Relaxed crystal structures

YPtAs (P-6m2), relaxed in r2SCAN:
{"group": "P-6m2", "cell": {"a": 4.253, "c": 3.891}, "sites": [["Y", "1a", 0, 0, 0], ["Pt", "1d", "1/3", "2/3", 0.5], ["As", "1f", "2/3", "1/3", 0.5]]}

PrPtSb (P-6m2), relaxed in r2SCAN:
{"group": "P-6m2", "cell": {"a": 4.539, "c": 4.2}, "sites": [["Pr", "1a", 0, 0, 0], ["Pt", "1d", "1/3", "2/3", 0.5], ["Sb", "1f", "2/3", "1/3", 0.5]]}

ScPtP (P-62m), relaxed in r2SCAN:
{"group": "P-62m", "cell": {"a": 6.571, "c": 3.825}, "sites": [["Sc", "3g", 0.5975, 0, 0.5], ["Pt", "3f", 0.2721, 0, 0], ["P", "2c", "1/3", "2/3", 0], ["P", "1b", 0, 0, 0.5]]}

ScPtP (P63mc), relaxed in r2SCAN:
{"group": "P6_3mc", "cell": {"a": 4.015, "c": 7.284}, "sites": [["Sc", "2a", 0, 0, 0], ["Pt", "2b", "1/3", "2/3", 0.2629], ["P", "2b", "1/3", "2/3", 0.7307]]}

LaPtN (P42/mmc), relaxed in r2SCAN:
{"group": "P4_2/mmc", "cell": {"a": 3.942, "c": 7.106}, "sites": [["La", "2e", 0, 0, 0.25], ["Pt", "2b", 0.5, 0.5, 0], ["N", "2c", 0, 0.5, 0]]}

TmPtAs (P-6m2), relaxed in revTPSS:
{"group": "P-6m2", "cell": {"a": 4.247, "c": 3.664}, "sites": [["Tm", "1a", 0, 0, 0], ["Pt", "1d", "1/3", "2/3", 0.5], ["As", "1f", "2/3", "1/3", 0.5]]}

LuPtAs (P-6m2), relaxed in r2SCAN:
{"group": "P-6m2", "cell": {"a": 4.226, "c": 3.765}, "sites": [["Lu", "1a", 0, 0, 0], ["Pt", "1d", "1/3", "2/3", 0.5], ["As", "1f", "2/3", "1/3", 0.5]]}
